Relaxed point defects in Cs2CdCl4 (I4/mmm)

Each is one defect in a periodic cell, named by the atoms that it adds and removes. Nearby atoms may have rearranged, and its site needn't be the most stable one. Unless it was free, the lattice is the bulk crystal's, which may come from another functional.

S in place of one Cl atom (Cd8Cl31Cs16S, charge -1), relaxed in r2SCAN:
56
Lattice="-10.5772 0 0 0 -10.5772 0 -5.2886 -5.2886 17.0093" pbc="T T T"
S -0.007 -7.921 0.007
Cl -7.888 -5.223 0.005
Cl -2.683 -0.075 0.008
Cs -8.004 -7.936 2.355
Cs -2.584 -7.929 2.356
Cs -2.605 -2.65 2.388
Cs -7.971 -2.644 2.387
Cl -5.298 -10.575 2.634
Cl -5.28 -5.292 2.636
Cl -10.571 -10.707 2.684
Cl -10.58 -5.165 2.696
Cl -7.936 -7.934 5.904
Cl -2.641 -7.936 5.904
Cl -7.926 -2.644 5.912
Cl -2.649 -2.643 5.912
Cs -10.575 -10.582 6.085
Cs -5.288 -10.572 6.064
Cs -10.575 -5.284 6.089
Cs -5.287 -5.294 6.064
Cl -7.933 -10.578 8.502
Cl -2.644 -10.577 8.502
Cl -10.577 -7.934 8.505
Cd -7.935 -7.933 8.499
Cl -5.288 -7.932 8.497
Cd -2.642 -7.933 8.499
Cl -7.933 -5.289 8.503
Cl -2.645 -5.289 8.502
Cl -10.577 -2.644 8.507
Cd -7.931 -2.645 8.508
Cl -5.289 -2.645 8.499
Cd -2.646 -2.645 8.508
Cs -10.578 -10.584 10.942
Cs -5.291 -10.573 10.917
Cs -10.579 -5.284 10.942
Cs -5.29 -5.294 10.921
Cl -13.225 -13.223 11.103
Cl -7.931 -13.223 11.103
Cl -13.217 -7.931 11.095
Cl -7.939 -7.932 11.095
Cl -5.281 -10.466 14.308
Cl -5.295 -5.407 14.318
Cl -10.583 -10.582 14.368
Cl -10.568 -5.288 14.37
Cs -13.257 -7.939 14.612
Cs -7.895 -7.933 14.613
Cs -13.3 -13.213 14.653
Cs -7.863 -13.227 14.653
Cd -5.288 -15.704 17.005
Cl -10.581 -13.225 17.005
Cd -5.289 -10.719 17.007
Cd -10.576 -10.575 17.007
Cl -7.975 -10.51 16.997
Cl -10.578 -7.933 17.007
Cl -5.287 -7.948 17.002
Cl -13.185 -5.361 16.996
Cd -10.578 -5.294 17.006

S in place of one Cl atom (Cd8Cl31Cs16S, charge +1), loosely relaxed in r2SCAN:
56
Lattice="-10.5772 0 0 0 -10.5772 0 -5.2886 -5.2886 17.0093" pbc="T T T"
Cl -7.927 -5.313 0.019
Cl -2.652 -5.317 0.027
Cl -10.577 -2.614 0.04
Cl -7.97 -0.088 0.041
Cl -2.606 -0.086 0.043
Cd -10.578 -5.358 0.182
S -10.576 -8.25 0.533
Cl -10.583 -9.123 2.412
Cs -7.831 -2.711 2.422
Cs -2.746 -2.71 2.424
Cs -7.536 -7.778 2.505
Cs -3.048 -7.776 2.506
Cl -5.291 -10.603 2.576
Cl -5.291 -5.179 2.609
Cl -10.576 -5.199 2.683
Cl -7.947 -7.969 5.901
Cl -2.633 -7.968 5.9
Cl -7.962 -2.607 5.876
Cl -2.614 -2.606 5.875
Cs -5.288 -10.588 6.099
Cs -10.576 -5.307 6.117
Cs -5.289 -5.273 6.121
Cs -10.578 -10.557 6.176
Cl -5.289 -13.205 8.456
Cl -7.928 -10.581 8.514
Cl -2.649 -10.581 8.514
Cl -5.289 -7.959 8.474
Cl -10.577 -7.935 8.518
Cd -7.931 -7.937 8.512
Cd -2.648 -7.936 8.511
Cl -13.207 -5.291 8.462
Cl -7.95 -5.291 8.459
Cl -10.578 -2.646 8.502
Cd -7.937 -2.647 8.491
Cd -2.641 -2.647 8.491
Cs -5.289 -5.285 10.744
Cs -10.578 -10.586 10.907
Cs -5.289 -10.614 10.943
Cs -10.578 -5.295 10.895
Cl -13.227 -13.23 11.094
Cl -7.928 -13.229 11.094
Cl -13.236 -7.94 11.111
Cl -7.919 -7.939 11.112
Cl -5.29 -5.38 14.104
Cl -10.575 -10.618 14.379
Cl -10.575 -5.356 14.411
Cs -13.097 -13.325 14.537
Cs -8.058 -13.321 14.537
Cs -13.164 -8.002 14.554
Cs -7.987 -8.002 14.556
Cl -5.29 -11.183 14.715
Cd -5.288 -5.355 16.559
Cl -10.583 -13.253 16.945
Cd -10.578 -10.595 16.968
Cl -10.577 -7.963 16.972
Cd -10.576 -5.331 16.993

S in place of one Cl atom (Cd8Cl31Cs16S, charge +3), loosely relaxed in r2SCAN:
56
Lattice="-10.5772 0 0 0 -10.5772 0 -5.2886 -5.2886 17.0093" pbc="T T T"
Cl -8.136 -10.436 0.077
Cl -8.13 -5.453 0.082
Cl -2.214 -10.051 0.245
Cl -2.169 -5.855 0.241
Cl -10.682 -2.647 0.611
S -0.624 -7.936 1.662
Cl -5.349 -10.734 2.432
Cl -5.349 -5.129 2.427
Cs -7.527 -7.949 2.523
Cs -7.736 -2.643 2.477
Cs -2.906 -2.636 2.577
Cl -10.584 -9.527 2.816
Cl -10.582 -6.357 2.822
Cs -3.621 -7.928 2.998
Cl -7.879 -7.927 5.81
Cl -7.95 -2.64 5.799
Cl -2.633 -2.646 5.865
Cl -2.517 -7.93 5.969
Cs -5.286 -10.623 6.201
Cs -5.288 -5.24 6.199
Cs -10.59 -10.576 6.267
Cs -10.588 -5.288 6.266
Cl -7.933 -10.583 8.435
Cd -7.91 -7.931 8.439
Cl -5.269 -7.931 8.427
Cl -7.933 -5.281 8.434
Cd -7.94 -2.643 8.447
Cd -13.22 -13.22 8.509
Cl -2.642 -10.587 8.498
Cl -10.541 -7.93 8.511
Cl -13.217 -5.276 8.498
Cl -10.576 -2.645 8.486
Cl -5.294 -2.645 8.45
Cd -13.198 -7.931 8.556
Cs -5.303 -10.573 10.723
Cs -5.301 -5.29 10.731
Cs -10.55 -10.585 10.817
Cs -10.55 -5.277 10.812
Cl -7.92 -7.931 11.046
Cl -13.217 -13.22 11.111
Cl -7.942 -13.221 11.061
Cl -13.19 -7.93 11.127
Cl -5.263 -10.3 14.15
Cl -5.274 -5.53 14.163
Cs -7.998 -7.923 14.321
Cs -13.073 -13.223 14.392
Cs -7.956 -13.227 14.362
Cs -13.028 -7.922 14.407
Cl -10.465 -10.59 14.465
Cl -10.473 -5.27 14.462
Cd -5.238 -10.259 16.57
Cd -5.257 -5.604 16.586
Cl -10.548 -13.22 16.944
Cd -10.631 -10.579 16.931
Cl -10.422 -7.93 16.892
Cd -10.605 -5.284 16.934

S in place of one Cl atom (Cd8Cl31Cs16S, charge +2, atomic moments summing to 0.7 μB), relaxed in r2SCAN:
56
Lattice="-10.5772 0 0 0 -10.5772 0 -5.2886 -5.2886 17.0093" pbc="T T T"
Cl -7.913 -10.433 0.004
Cl -10.605 -2.576 0.228
Cd -10.579 -5.223 0.29
S -10.888 -8.881 1.079
Cs -7.791 -2.53 2.429
Cs -2.797 -2.531 2.446
Cl -5.24 -10.421 2.533
Cs -7.707 -7.706 2.478
Cl -5.382 -5.047 2.484
Cs -3.075 -7.555 2.637
Cl -10.57 -5.536 2.743
Cl -10.849 -10 2.832
Cl -7.929 -7.97 5.829
Cl -2.611 -2.665 5.806
Cl -7.957 -2.642 5.804
Cl -2.626 -7.964 5.885
Cs -5.281 -10.58 6.092
Cs -10.575 -5.32 6.145
Cs -5.297 -5.291 6.111
Cs -10.57 -10.583 6.248
Cl -5.293 -7.963 8.444
Cl -7.943 -5.308 8.436
Cd -7.932 -2.658 8.424
Cd -2.643 -2.663 8.43
Cl -5.289 -2.641 8.39
Cl -7.915 -10.593 8.466
Cl -2.659 -10.6 8.469
Cd -7.927 -7.951 8.469
Cd -2.648 -7.952 8.498
Cl -10.57 -7.948 8.512
Cl -2.636 -5.306 8.462
Cl -10.574 -2.665 8.492
Cs -5.3 -5.278 10.699
Cs -10.572 -10.583 10.808
Cs -5.287 -10.605 10.767
Cs -10.564 -5.306 10.814
Cl -7.906 -13.223 11.05
Cl -13.245 -13.217 11.055
Cl -13.238 -7.986 11.111
Cl -7.913 -7.978 11.104
Cl -5.186 -5.565 13.999
Cl -10.559 -10.405 14.35
Cs -12.881 -13.191 14.36
Cs -8.24 -13.128 14.366
Cs -12.956 -7.759 14.448
Cl -10.513 -5.193 14.4
Cs -8.048 -7.771 14.47
Cl -5.268 -12.7 15.946
Cd -5.119 -5.467 16.416
Cl -13.323 -10.384 16.793
Cl -7.828 -15.667 16.918
Cd -10.59 -10.402 16.915
Cl -7.845 -10.424 16.859
Cd -10.514 -15.706 16.983
Cl -10.586 -13.045 16.96
Cl -10.518 -7.773 16.962
